Relaxed structures: Im-3m Li(110) on P6/mmm YSi2(10-10)

13 cells of Li(110) on 7 of YSi2(10-10), with [1-15] along [2-423]; the film is strained by +1.8% and +0.2% in the plane and −0.5% along its normal. The learned potential PET-MAD placed the film on the substrate, for up to three pairs of terminations. DFT then relaxed up to 6 Å on each side of the interface, with the rest of the substrate held and the rest of the film rigid, and the same atoms of each slab alone.

The interface (Li65Si56Y28), relaxed in r2SCAN+rVV10:
149
Lattice="3.9753 8.1334 0 -11.926 4.0667 0 0 0 38.4" pbc="T T F"
Si -9.938 4.065 7.235
Si -5.963 4.065 7.235
Si -1.988 4.065 7.235
Si 1.988 4.065 7.235
Si -5.963 8.131 7.235
Si -1.988 8.131 7.235
Si 1.987 8.131 7.235
Y -3.975 2.034 8.319
Y 0.001 2.034 8.319
Y -7.95 6.101 8.319
Y -3.975 6.101 8.319
Y 0.001 6.101 8.319
Y -7.95 10.167 8.319
Y -3.975 10.167 8.319
Si -9.937 4.065 9.512
Si -5.961 4.065 9.512
Si -1.986 4.065 9.512
Si -9.937 8.132 9.512
Si -5.961 8.132 9.512
Si -1.986 8.132 9.512
Si 1.989 8.132 9.512
Si -1.987 2.03 10.713
Si -9.937 6.096 10.713
Si -5.962 6.096 10.713
Si -1.987 6.096 10.713
Si 1.989 6.097 10.713
Si -5.962 10.163 10.713
Si -1.987 10.163 10.713
Y -7.952 4.066 11.915
Y -3.976 4.066 11.915
Y -0.001 4.066 11.915
Y -7.952 8.132 11.915
Y -3.976 8.132 11.915
Y -0.001 8.132 11.915
Y 3.974 8.132 11.915
Si -5.963 2.033 13.029
Si -1.988 2.033 13.029
Si -9.938 6.1 13.029
Si -5.963 6.1 13.029
Si -1.988 6.1 13.029
Si 1.988 6.1 13.029
Si -5.963 10.167 13.029
Si -9.938 4.067 14.203
Si -5.963 4.067 14.203
Si -1.988 4.067 14.203
Si 1.988 4.067 14.203
Si -5.963 8.133 14.203
Si -1.988 8.133 14.203
Si 1.988 8.133 14.203
Y -3.977 2.032 15.335
Y -0.004 2.038 15.325
Y -7.951 6.101 15.322
Y -3.971 6.098 15.325
Y 0.001 6.104 15.336
Y -7.952 10.172 15.329
Y -3.974 10.164 15.329
Si -9.94 4.067 16.507
Si -5.963 4.06 16.509
Si -1.987 4.069 16.511
Si 1.987 4.079 16.51
Si -5.963 8.138 16.506
Si -1.988 8.129 16.513
Si 1.988 8.143 16.513
Si -1.989 2.042 17.686
Si -9.945 6.106 17.674
Si -5.958 6.1 17.671
Si -1.986 6.097 17.686
Si 1.988 6.114 17.685
Si -5.964 10.169 17.684
Si -1.989 10.16 17.683
Y -11.914 4.083 18.73
Y -7.952 4.063 18.689
Y -3.99 4.077 18.736
Y 0.016 4.064 18.738
Y -7.951 8.142 18.691
Y -3.988 8.122 18.73
Y -0.001 8.139 18.736
Si -1.972 2.056 19.978
Si -9.851 6.096 19.954
Si -6.043 6.112 19.95
Si -2.005 6.084 19.978
Si 2.012 6.106 19.977
Si -5.97 10.162 19.976
Si -2.014 10.174 19.974
Li 0.065 1.995 21.545
Li -4.017 2.148 21.541
Li -9.742 4.083 21.5
Li -6.152 4.143 21.522
Li -1.972 4.065 21.547
Li 0.034 6.019 21.535
Li -9.768 8.08 21.525
Li -6.172 8.103 21.526
Li -1.912 8.097 21.506
Li 1.9 8.189 21.513
Li -4.029 6.123 21.552
Li -3.982 9.971 21.564
Li -7.952 10.368 21.584
Li -9.245 5.589 23.91
Li -6.398 6.479 23.948
Li 0.022 0.091 24.044
Li -2.121 2.175 23.983
Li 0.44 3.713 24.047
Li -4.246 4.303 24.035
Li -1.7 5.862 23.999
Li -3.831 7.993 24.042
Li -5.885 10.147 23.968
Li -7.106 3.192 24.142
Li 1.247 6.926 24.071
Li -0.948 9.095 24.09
Li -8.524 8.807 24.151
Li 0.281 1.802 26.493
Li -4.611 2.741 26.493
Li -9.504 3.679 26.493
Li -1.859 3.992 26.493
Li -6.752 4.93 26.493
Li 0.893 5.243 26.493
Li -4 6.182 26.493
Li -8.893 7.12 26.493
Li -1.248 7.433 26.493
Li -6.14 8.371 26.493
Li 1.504 8.684 26.493
Li -3.388 9.623 26.493
Li -8.281 10.561 26.493
Li -0.027 0.086 28.902
Li -2.168 2.276 28.902
Li -7.06 3.214 28.902
Li 0.584 3.527 28.902
Li -4.308 4.465 28.902
Li -9.201 5.404 28.902
Li -1.556 5.717 28.902
Li -6.449 6.655 28.902
Li 1.196 6.968 28.902
Li -3.697 7.907 28.902
Li -8.589 8.845 28.902
Li -0.945 9.158 28.902
Li -5.837 10.096 28.902
Li 0.266 1.813 31.257
Li -4.627 2.751 31.257
Li -9.519 3.689 31.257
Li -1.875 4.002 31.257
Li -6.767 4.941 31.257
Li 0.878 5.254 31.257
Li -4.015 6.192 31.257
Li -8.908 7.131 31.257
Li -1.263 7.443 31.257
Li -6.156 8.382 31.257
Li 1.489 8.695 31.257
Li -3.403 9.633 31.257
Li -8.296 10.572 31.257

The strained slab of Im-3m Li(110) alone (Li65), relaxed in r2SCAN+rVV10:
65
Lattice="3.9753 8.1334 0 -11.926 4.0667 0 0 0 23.04" pbc="T T F"
Li 0.096 1.813 6.759
Li -4.816 2.758 6.762
Li -9.674 3.694 6.753
Li -2.048 4.006 6.758
Li -6.943 4.964 6.771
Li 0.716 5.275 6.756
Li -4.194 6.198 6.768
Li -9.088 7.135 6.761
Li -1.439 7.453 6.751
Li -6.345 8.392 6.754
Li 1.309 8.706 6.769
Li -3.597 9.625 6.771
Li -8.447 10.597 6.782
Li -0.062 0.094 9.135
Li -2.216 2.27 9.128
Li -7.104 3.201 9.121
Li 0.533 3.525 9.116
Li -4.352 4.454 9.125
Li -9.244 5.399 9.122
Li -1.598 5.718 9.118
Li -6.492 6.654 9.125
Li 1.168 6.964 9.122
Li -3.754 7.901 9.134
Li -8.636 8.83 9.125
Li -0.992 9.14 9.118
Li -5.893 10.095 9.125
Li 0.283 1.792 11.525
Li -4.61 2.73 11.525
Li -9.502 3.668 11.525
Li -1.858 3.981 11.525
Li -6.75 4.92 11.525
Li 0.895 5.233 11.525
Li -3.998 6.171 11.525
Li -8.891 7.109 11.525
Li -1.246 7.422 11.525
Li -6.139 8.361 11.525
Li 1.506 8.674 11.525
Li -3.386 9.612 11.525
Li -8.279 10.551 11.525
Li -0.025 0.075 13.934
Li -2.166 2.265 13.934
Li -7.059 3.204 13.934
Li 0.586 3.516 13.934
Li -4.306 4.455 13.934
Li -9.199 5.393 13.934
Li -1.554 5.706 13.934
Li -6.447 6.645 13.934
Li 1.198 6.957 13.934
Li -3.695 7.896 13.934
Li -8.588 8.834 13.934
Li -0.943 9.147 13.934
Li -5.835 10.086 13.934
Li 0.268 1.802 16.289
Li -4.625 2.74 16.289
Li -9.517 3.679 16.289
Li -1.873 3.992 16.289
Li -6.765 4.93 16.289
Li 0.879 5.243 16.289
Li -4.013 6.181 16.289
Li -8.906 7.12 16.289
Li -1.261 7.433 16.289
Li -6.154 8.371 16.289
Li 1.491 8.684 16.289
Li -3.402 9.622 16.289
Li -8.294 10.561 16.289
